Relaxed structures from a DFT study of HfCp2Cl2 adsorbed on TiN(111), with a full layer of O in the places of the next N

They can include metastable forms and reference structures, such as a clean host or a free molecule. Learned potentials proposed many of the starting structures, and made any amorphous part.

A slab (C10Cl2H10HfN36O24Ti48), relaxed in r2SCAN+rVV10 with the first 48 atoms held:
131
Lattice="10.3475 0 0 -5.1737 8.9612 0 0 0 30" pbc="T T F"
O 1.725 0 5
O 6.898 0 5
O -0.862 1.494 5
O 4.311 1.494 5
O 1.725 2.987 5
O 6.898 2.987 5
O -0.862 4.481 5
O 4.311 4.481 5
O -3.449 5.974 5
O 1.725 5.974 5
O -0.862 7.468 5
O 4.311 7.468 5
Ti 3.449 0 5.95
Ti 8.623 0 5.95
Ti 0.862 1.494 5.95
Ti 6.036 1.494 5.95
Ti -1.725 2.987 5.95
Ti 3.449 2.987 5.95
Ti 0.862 4.481 5.95
Ti 6.036 4.481 5.95
Ti -1.725 5.974 5.95
Ti 3.449 5.974 5.95
Ti -4.311 7.468 5.95
Ti 0.862 7.468 5.95
N 0 0 7.17
N 5.174 0 7.17
N 2.587 1.494 7.17
N 7.761 1.494 7.17
N 0 2.987 7.17
N 5.174 2.987 7.17
N -2.587 4.481 7.17
N 2.587 4.481 7.17
N 0 5.974 7.17
N 5.174 5.974 7.17
N -2.587 7.468 7.17
N 2.587 7.468 7.17
Ti 1.725 0 8.389
Ti 6.898 0 8.389
Ti -0.862 1.494 8.389
Ti 4.311 1.494 8.389
Ti 1.725 2.987 8.389
Ti 6.898 2.987 8.389
Ti -0.862 4.481 8.389
Ti 4.311 4.481 8.389
Ti -3.449 5.974 8.389
Ti 1.725 5.974 8.389
Ti -0.862 7.468 8.389
Ti 4.311 7.468 8.389
N 3.434 0.001 9.594
N 8.626 0.001 9.607
N 0.857 1.49 9.617
N 6.043 1.495 9.613
N 3.45 2.989 9.617
N 8.623 2.981 9.617
N 0.87 4.493 9.595
N 6.043 4.47 9.595
N -1.725 5.976 9.617
N 3.449 5.981 9.615
N -4.314 7.473 9.615
N 0.869 7.47 9.613
Ti 5.133 0.002 10.78
Ti 2.576 1.476 10.827
Ti 0.023 3.025 10.786
Ti 5.196 2.99 10.833
Ti 2.576 4.504 10.827
Ti 7.751 4.463 10.824
Ti 5.197 5.941 10.788
Ti 0.025 5.977 10.827
Ti -2.597 7.489 10.836
Ti 10.3 0.003 10.883
Ti 7.789 1.451 10.874
Ti 2.615 7.516 10.88
N 6.851 0.003 12.016
N -0.836 1.538 12.024
N 4.339 7.427 12.024
N 1.727 0.002 12.061
N 4.303 1.492 12.053
N 1.723 2.999 12.059
N 6.898 2.994 12.056
N -0.851 4.486 12.056
N 4.322 4.479 12.058
N 1.724 5.971 12.057
N 6.898 5.966 12.063
N -0.87 7.473 12.052
Ti 0.833 1.502 13.217
Ti 6.051 1.463 13.196
Ti -1.698 2.964 13.205
Ti 3.475 6.008 13.204
Ti 0.872 7.51 13.194
Ti 6.005 7.475 13.219
Ti 3.454 0.016 13.335
Ti 3.458 2.998 13.323
Ti -1.729 5.988 13.323
Ti 0.862 4.485 13.378
Ti 6.041 4.501 13.371
O 2.605 1.496 14.238
O 0.001 2.995 14.244
O 5.172 2.991 14.228
O 2.577 4.474 14.235
O 7.756 4.484 14.232
O -0.004 5.968 14.232
O 5.172 5.971 14.247
O -2.567 7.47 14.238
O 5.173 0.001 14.251
O 0.015 0.002 14.394
O 7.748 1.511 14.372
O 2.574 7.456 14.37
Ti 8.618 0.002 14.848
H -0.92 7.728 16.239
H 4.237 1.312 16.282
H 6.696 2.352 16.304
H 1.505 6.615 16.329
C -0.41 7.399 17.132
C 4.78 1.63 17.159
C 6.075 2.19 17.172
C 0.867 6.8 17.18
Cl 3.312 8.955 17.222
Hf 6.192 0.016 18.397
C 4.312 1.596 18.502
C 6.418 2.49 18.512
C 1.166 6.499 18.531
C -0.912 7.454 18.461
H 3.339 1.26 18.823
H -1.883 7.821 18.754
H 7.359 2.894 18.852
H 2.086 6.07 18.898
C 5.32 2.141 19.331
C 0.058 6.886 19.32
H 5.279 2.232 20.405
H -0.013 6.803 20.393
Cl 2.133 8.954 20.511

A slab (C10Cl2H10HfN36O24Ti48), relaxed in r2SCAN+rVV10 with the first 48 atoms held:
131
Lattice="10.3475 0 0 -5.1737 8.9612 0 0 0 30" pbc="T T F"
O 1.725 0 5
O 6.898 0 5
O -0.862 1.494 5
O 4.311 1.494 5
O 1.725 2.987 5
O 6.898 2.987 5
O -0.862 4.481 5
O 4.311 4.481 5
O -3.449 5.974 5
O 1.725 5.974 5
O -0.862 7.468 5
O 4.311 7.468 5
Ti 3.449 0 5.95
Ti 8.623 0 5.95
Ti 0.862 1.494 5.95
Ti 6.036 1.494 5.95
Ti -1.725 2.987 5.95
Ti 3.449 2.987 5.95
Ti 0.862 4.481 5.95
Ti 6.036 4.481 5.95
Ti -1.725 5.974 5.95
Ti 3.449 5.974 5.95
Ti -4.311 7.468 5.95
Ti 0.862 7.468 5.95
N 0 0 7.17
N 5.174 0 7.17
N 2.587 1.494 7.17
N 7.761 1.494 7.17
N 0 2.987 7.17
N 5.174 2.987 7.17
N -2.587 4.481 7.17
N 2.587 4.481 7.17
N 0 5.974 7.17
N 5.174 5.974 7.17
N -2.587 7.468 7.17
N 2.587 7.468 7.17
Ti 1.725 0 8.389
Ti 6.898 0 8.389
Ti -0.862 1.494 8.389
Ti 4.311 1.494 8.389
Ti 1.725 2.987 8.389
Ti 6.898 2.987 8.389
Ti -0.862 4.481 8.389
Ti 4.311 4.481 8.389
Ti -3.449 5.974 8.389
Ti 1.725 5.974 8.389
Ti -0.862 7.468 8.389
Ti 4.311 7.468 8.389
N 3.449 0.002 9.607
N 8.611 0.002 9.594
N 0.869 1.494 9.615
N 6.03 1.491 9.616
N -1.723 2.99 9.617
N 3.447 2.981 9.617
N 0.869 4.468 9.596
N 6.043 4.494 9.595
N -1.726 5.981 9.615
N 3.45 5.976 9.617
N -4.305 7.47 9.614
N 0.86 7.474 9.612
Ti 10.307 -0.001 10.787
Ti 7.749 1.477 10.822
Ti 0.021 2.989 10.836
Ti 5.192 3.028 10.784
Ti -2.598 4.504 10.827
Ti 2.576 4.463 10.826
Ti 0.023 5.942 10.781
Ti 5.199 5.979 10.834
Ti 2.576 7.49 10.83
Ti 5.123 0.004 10.875
Ti 2.615 1.454 10.88
Ti -2.561 7.516 10.883
N 1.676 0.003 12.024
N 4.335 1.538 12.022
N -0.836 7.428 12.018
N 6.904 0.001 12.051
N 9.478 1.494 12.059
N 1.724 2.993 12.061
N 6.898 3.001 12.055
N -0.853 4.478 12.056
N 4.325 4.484 12.058
N 1.725 5.965 12.056
N 6.897 5.972 12.062
N 4.306 7.474 12.057
Ti 0.885 1.464 13.214
Ti 6.005 1.502 13.195
Ti 3.476 2.967 13.213
Ti -1.699 6.007 13.198
Ti -4.292 7.507 13.215
Ti 0.831 7.472 13.199
Ti 8.644 0.012 13.335
Ti -1.713 2.988 13.338
Ti 3.456 5.992 13.313
Ti 0.876 4.492 13.364
Ti 6.039 4.486 13.38
O 7.765 1.493 14.225
O -0.007 3 14.229
O 2.582 4.497 14.234
O 7.757 4.469 14.235
O 0.003 5.975 14.237
O 5.169 5.962 14.235
O 2.592 7.471 14.24
O 5.17 8.96 14.248
O 5.182 2.986 14.251
O 2.581 1.509 14.376
O -2.584 7.454 14.385
O 0.027 8.959 14.387
Ti 3.455 0.007 14.851
H 1.636 6.445 16.176
H 5.977 1.667 16.3
H 2.707 8.75 16.335
H -1.008 6.181 16.484
C 1.117 6.306 17.113
Cl 3.463 0.106 17.23
C 7.49 0.311 17.196
C 6.484 1.298 17.179
C -0.279 6.166 17.28
C 1.716 6.195 18.396
Hf 0.417 8.283 18.427
C 7.901 0.138 18.547
C 6.254 1.724 18.509
H 2.774 6.218 18.599
C -0.549 5.998 18.657
H 5.514 2.443 18.827
H 3.513 8.446 18.892
H -1.524 5.904 19.109
C 0.687 6.002 19.347
C 7.146 1.022 19.352
H 7.206 1.112 20.425
H 0.815 5.907 20.414
Cl -0.627 8.659 20.544

A slab (C10Cl2H10HfN36O24Ti48), relaxed in r2SCAN+rVV10 with the first 48 atoms held:
131
Lattice="10.3475 0 0 -5.1737 8.9612 0 0 0 30" pbc="T T F"
O 1.725 0 5
O 6.898 0 5
O -0.862 1.494 5
O 4.311 1.494 5
O 1.725 2.987 5
O 6.898 2.987 5
O -0.862 4.481 5
O 4.311 4.481 5
O -3.449 5.974 5
O 1.725 5.974 5
O -0.862 7.468 5
O 4.311 7.468 5
Ti 3.449 0 5.95
Ti 8.623 0 5.95
Ti 0.862 1.494 5.95
Ti 6.036 1.494 5.95
Ti -1.725 2.987 5.95
Ti 3.449 2.987 5.95
Ti 0.862 4.481 5.95
Ti 6.036 4.481 5.95
Ti -1.725 5.974 5.95
Ti 3.449 5.974 5.95
Ti -4.311 7.468 5.95
Ti 0.862 7.468 5.95
N 0 0 7.17
N 5.174 0 7.17
N 2.587 1.494 7.17
N 7.761 1.494 7.17
N 0 2.987 7.17
N 5.174 2.987 7.17
N -2.587 4.481 7.17
N 2.587 4.481 7.17
N 0 5.974 7.17
N 5.174 5.974 7.17
N -2.587 7.468 7.17
N 2.587 7.468 7.17
Ti 1.725 0 8.389
Ti 6.898 0 8.389
Ti -0.862 1.494 8.389
Ti 4.311 1.494 8.389
Ti 1.725 2.987 8.389
Ti 6.898 2.987 8.389
Ti -0.862 4.481 8.389
Ti 4.311 4.481 8.389
Ti -3.449 5.974 8.389
Ti 1.725 5.974 8.389
Ti -0.862 7.468 8.389
Ti 4.311 7.468 8.389
N 3.449 0.001 9.607
N 8.626 0.002 9.61
N 0.863 1.495 9.611
N 6.037 1.495 9.61
N -1.723 2.988 9.611
N 3.45 2.989 9.609
N 0.864 4.483 9.607
N 6.037 4.481 9.608
N -1.724 5.975 9.608
N 3.45 5.976 9.611
N -4.311 7.469 9.611
N 0.864 7.469 9.61
Ti 0 0.002 10.825
Ti 5.171 0.003 10.815
Ti 2.592 1.494 10.821
Ti 7.764 1.492 10.82
Ti 0.004 2.994 10.817
Ti 5.175 2.992 10.82
Ti -2.588 4.484 10.819
Ti 2.586 4.482 10.819
Ti 0.002 5.974 10.82
Ti 5.179 5.973 10.816
Ti -2.582 7.472 10.822
Ti 2.59 7.474 10.821
N 1.725 0.002 12.059
N 6.909 0.002 12.06
N 4.312 1.497 12.055
N 9.485 1.49 12.066
N 1.726 2.99 12.06
N 6.9 2.993 12.055
N -0.859 4.483 12.058
N 4.315 4.482 12.058
N -3.449 5.976 12.06
N 1.726 5.973 12.055
N -0.862 7.469 12.055
N 4.311 7.475 12.064
Ti 3.455 0.011 13.291
Ti 0.876 1.51 13.302
Ti 6.034 1.501 13.279
Ti -1.712 3.003 13.291
Ti 3.457 2.998 13.302
Ti 0.871 4.496 13.314
Ti 6.045 4.49 13.314
Ti -1.716 5.985 13.3
Ti 3.46 5.983 13.29
Ti -4.297 7.474 13.303
Ti 0.861 7.483 13.28
Ti 8.628 0.013 13.367
O 0.007 0.001 14.224
O 5.174 0.001 14.232
O 2.594 1.494 14.234
O 7.757 1.503 14.221
O 0.002 2.991 14.227
O 5.177 2.987 14.229
O 2.587 4.484 14.231
O 7.76 4.479 14.231
O 0.004 5.977 14.229
O 5.175 5.973 14.226
O -2.58 7.47 14.233
O 2.584 7.462 14.22
H 7.021 2.319 16.405
H 1.842 6.595 16.391
H 4.571 1.233 16.513
H -0.606 7.685 16.507
Cl 3.487 8.935 17.087
C 6.432 2.172 17.294
C 1.253 6.738 17.282
C -0.022 7.34 17.347
C 5.155 1.573 17.355
Hf 1.52 8.932 18.486
C 6.842 2.474 18.612
C 1.663 6.428 18.598
C 4.762 1.529 18.721
C -0.415 7.376 18.713
H 7.795 2.889 18.9
H 2.615 6.009 18.883
H 3.822 1.16 19.099
H -1.354 7.745 19.093
C 5.801 2.093 19.49
C 0.623 6.805 19.479
H 5.821 2.176 20.565
H 0.643 6.716 20.553
Cl 2.667 8.925 20.59

The free adsorbate (C10Cl2H10Hf), relaxed in r2SCAN+rVV10:
23
C10Cl2H10Hf
Hf 0.641 -0.008 0.227
C -0.566 -1.575 -1.278
C 0.645 -2.234 -0.967
C 0.649 -2.522 0.41
C -0.581 -2.072 0.955
C -1.335 -1.497 -0.086
H -0.863 -1.222 -2.253
H 1.453 -2.423 -1.654
H 1.458 -2.968 0.966
H -0.869 -2.131 1.993
H -2.32 -1.067 0.007
C -1.048 1.531 -0.769
C -1.212 1.595 0.641
C -0.065 2.221 1.179
C 0.821 2.503 0.122
C 0.208 2.083 -1.086
H -1.759 1.126 -1.472
H -2.07 1.255 1.2
H 0.126 2.393 2.226
H 1.809 2.925 0.215
H 0.648 2.144 -2.069
Cl 1.509 -0.149 2.454
Cl 2.72 0.093 -0.961

A slab (C10Cl2H10HfN36O24Ti48), relaxed in rev-vdW-DF2 with the first 48 atoms held:
131
Lattice="10.362 0 0 -5.181 8.9737 0 0 0 30.042" pbc="T T F"
O 1.727 0 5.007
O 6.908 0 5.007
O -0.863 1.496 5.007
O 4.317 1.496 5.007
O 1.727 2.991 5.007
O 6.908 2.991 5.007
O -0.863 4.487 5.007
O 4.317 4.487 5.007
O -3.454 5.982 5.007
O 1.727 5.982 5.007
O -0.863 7.479 5.007
O 4.317 7.479 5.007
Ti 3.454 0 5.958
Ti 8.635 0 5.958
Ti 0.863 1.496 5.958
Ti 6.045 1.496 5.958
Ti -1.727 2.991 5.958
Ti 3.454 2.991 5.958
Ti 0.863 4.487 5.958
Ti 6.045 4.487 5.958
Ti -1.727 5.982 5.958
Ti 3.454 5.982 5.958
Ti -4.317 7.479 5.958
Ti 0.863 7.479 5.958
N 0 0 7.18
N 5.181 0 7.18
N 2.591 1.496 7.18
N 7.772 1.496 7.18
N 0 2.991 7.18
N 5.181 2.991 7.18
N -2.591 4.487 7.18
N 2.591 4.487 7.18
N 0 5.982 7.18
N 5.181 5.982 7.18
N -2.591 7.479 7.18
N 2.591 7.479 7.18
Ti 1.727 0 8.401
Ti 6.908 0 8.401
Ti -0.863 1.496 8.401
Ti 4.317 1.496 8.401
Ti 1.727 2.991 8.401
Ti 6.908 2.991 8.401
Ti -0.863 4.487 8.401
Ti 4.317 4.487 8.401
Ti -3.454 5.982 8.401
Ti 1.727 5.982 8.401
Ti -0.863 7.479 8.401
Ti 4.317 7.479 8.401
N 3.439 0.001 9.607
N 8.638 0.002 9.62
N 0.859 1.492 9.629
N 6.052 1.497 9.626
N 3.454 2.993 9.63
N 8.635 2.986 9.629
N 0.871 4.5 9.608
N 6.052 4.477 9.609
N -1.727 5.985 9.63
N 3.454 5.99 9.628
N -4.32 7.484 9.628
N 0.871 7.48 9.626
Ti 5.143 0.002 10.797
Ti 2.581 1.48 10.842
Ti 0.023 3.027 10.802
Ti 5.202 2.995 10.846
Ti 2.581 4.508 10.842
Ti 7.763 4.472 10.84
Ti 0.022 5.985 10.843
Ti 5.203 5.951 10.804
Ti -2.599 7.498 10.85
Ti 10.319 0.004 10.894
Ti 7.798 1.457 10.886
Ti 2.617 7.523 10.892
N 6.866 0.003 12.033
N -0.839 1.536 12.042
N 4.343 7.442 12.041
N 1.729 0.002 12.075
N 4.31 1.495 12.068
N 1.726 3.003 12.073
N 6.907 2.999 12.07
N -0.853 4.492 12.071
N 4.327 4.486 12.073
N 1.727 5.98 12.072
N 6.908 5.976 12.078
N -0.871 7.483 12.067
Ti 0.835 1.508 13.234
Ti 6.057 1.464 13.214
Ti -1.698 2.97 13.222
Ti 3.482 6.015 13.224
Ti 0.871 7.522 13.212
Ti 6.014 7.481 13.236
Ti 3.457 0.015 13.349
Ti 3.462 3.002 13.339
Ti -1.731 5.996 13.343
Ti 0.865 4.494 13.39
Ti 6.05 4.503 13.382
O 5.181 0.002 14.276
O 2.608 1.498 14.265
O 0.001 2.998 14.27
O 5.181 2.995 14.254
O 2.582 4.481 14.262
O 7.768 4.49 14.26
O -0.003 5.978 14.259
O 5.179 5.981 14.272
O -2.573 7.482 14.265
O 0.016 0.002 14.418
O 7.759 1.512 14.399
O 2.577 7.468 14.399
Ti 8.631 0.003 14.89
H 4.311 1.416 16.331
H 6.797 2.429 16.377
H 1.442 6.689 16.374
H -0.977 7.849 16.355
C 4.855 1.726 17.22
C 6.161 2.272 17.245
C -0.444 7.509 17.239
Cl 8.516 0.011 17.276
C 0.828 6.886 17.25
Hf 6.232 0.087 18.477
C 4.37 1.699 18.562
C 6.496 2.568 18.595
C 1.16 6.571 18.596
C -0.909 7.569 18.587
H 3.381 1.376 18.875
H 7.445 2.966 18.945
H 2.087 6.117 18.936
H -1.872 7.952 18.911
C 5.381 2.232 19.406
C 0.077 6.976 19.42
H 5.327 2.328 20.487
H 0.031 6.885 20.501
Cl 7.346 0.059 20.597

A slab (C10Cl2H10HfN36O24Ti48), relaxed in vdW-DF2 with the first 48 atoms held:
131
Lattice="10.6041 0 0 -5.3021 9.1834 0 0 0 30.744" pbc="T T F"
O 1.768 0 5.124
O 7.069 0 5.124
O -0.883 1.531 5.124
O 4.418 1.531 5.124
O 1.768 3.061 5.124
O 7.069 3.061 5.124
O -0.883 4.592 5.124
O 4.418 4.592 5.124
O -3.535 6.122 5.124
O 1.768 6.122 5.124
O -0.883 7.653 5.124
O 4.418 7.653 5.124
Ti 3.534 0 6.098
Ti 8.837 0 6.098
Ti 0.883 1.531 6.098
Ti 6.186 1.531 6.098
Ti -1.768 3.061 6.098
Ti 3.534 3.061 6.098
Ti 0.883 4.592 6.098
Ti 6.186 4.592 6.098
Ti -1.768 6.122 6.098
Ti 3.534 6.122 6.098
Ti -4.418 7.653 6.098
Ti 0.883 7.653 6.098
N 0 0 7.348
N 5.302 0 7.348
N 2.651 1.531 7.348
N 7.953 1.531 7.348
N 0 3.061 7.348
N 5.302 3.061 7.348
N -2.651 4.592 7.348
N 2.651 4.592 7.348
N 0 6.122 7.348
N 5.302 6.122 7.348
N -2.651 7.653 7.348
N 2.651 7.653 7.348
Ti 1.768 0 8.597
Ti 7.069 0 8.597
Ti -0.883 1.531 8.597
Ti 4.418 1.531 8.597
Ti 1.768 3.061 8.597
Ti 7.069 3.061 8.597
Ti -0.883 4.592 8.597
Ti 4.418 4.592 8.597
Ti -3.535 6.122 8.597
Ti 1.768 6.122 8.597
Ti -0.883 7.653 8.597
Ti 4.418 7.653 8.597
N 3.52 0.001 9.825
N 8.841 0.001 9.839
N 0.891 4.603 9.827
N 6.193 4.581 9.828
N 0.881 1.528 9.854
N 6.19 1.532 9.85
N 3.535 3.062 9.858
N 8.837 3.057 9.854
N -1.768 6.123 9.857
N 3.536 6.126 9.853
N -4.42 7.656 9.852
N 0.888 7.654 9.85
Ti 5.249 -0.001 11.049
Ti 2.643 1.502 11.097
Ti 0.031 3.111 11.06
Ti 5.333 3.072 11.102
Ti 2.63 4.616 11.096
Ti 7.933 4.567 11.095
Ti 0.033 6.115 11.095
Ti 5.333 6.076 11.06
Ti -2.656 7.684 11.102
Ti 10.541 0.002 11.159
Ti 7.991 1.472 11.15
Ti 2.689 7.716 11.153
N 7.01 0.002 12.297
N 4.41 1.523 12.349
N -0.852 1.584 12.306
N 4.451 7.601 12.305
N -0.891 7.661 12.345
N 1.771 0.001 12.357
N 1.763 3.074 12.354
N 7.069 3.065 12.353
N -0.869 4.592 12.351
N 4.432 4.591 12.354
N 1.768 6.12 12.351
N 7.065 6.11 12.358
Ti 0.845 1.527 13.531
Ti 6.21 1.495 13.509
Ti 8.856 3.022 13.521
Ti 3.556 6.167 13.518
Ti 0.904 7.696 13.507
Ti 6.148 7.666 13.533
Ti 3.538 3.071 13.625
Ti -1.773 6.131 13.615
Ti 3.538 0.011 13.737
Ti 0.876 4.588 13.785
Ti 6.186 4.609 13.784
O 2.676 1.523 14.578
O 0.004 3.072 14.589
O 5.305 3.075 14.571
O 2.631 4.586 14.576
O 7.938 4.595 14.574
O 0.003 6.107 14.57
O 5.303 6.114 14.591
O -2.623 7.663 14.577
O -0.009 9.18 14.59
O 10.589 0.001 14.734
O 7.954 1.517 14.719
O 2.653 7.669 14.713
Ti 8.833 0.001 15.274
H 4.341 1.179 16.738
H -0.863 7.72 16.701
H 6.756 2.336 16.803
H 1.607 6.68 16.778
C 4.858 1.51 17.625
C 0.965 6.841 17.63
C -0.339 7.402 17.588
C 6.134 2.132 17.66
Cl 3.397 9.156 17.71
C -0.848 7.422 18.925
Hf 1.051 9.076 18.903
C 4.366 1.448 18.967
C 6.441 2.447 19.017
C 1.272 6.523 18.985
H -1.832 7.75 19.221
H 3.401 1.076 19.269
H 2.198 6.101 19.344
H 7.35 2.907 19.372
C 5.34 2.042 19.822
C 0.143 6.863 19.783
H 5.269 2.139 20.893
H 0.066 6.747 20.851
Cl 2.129 9.084 21.085
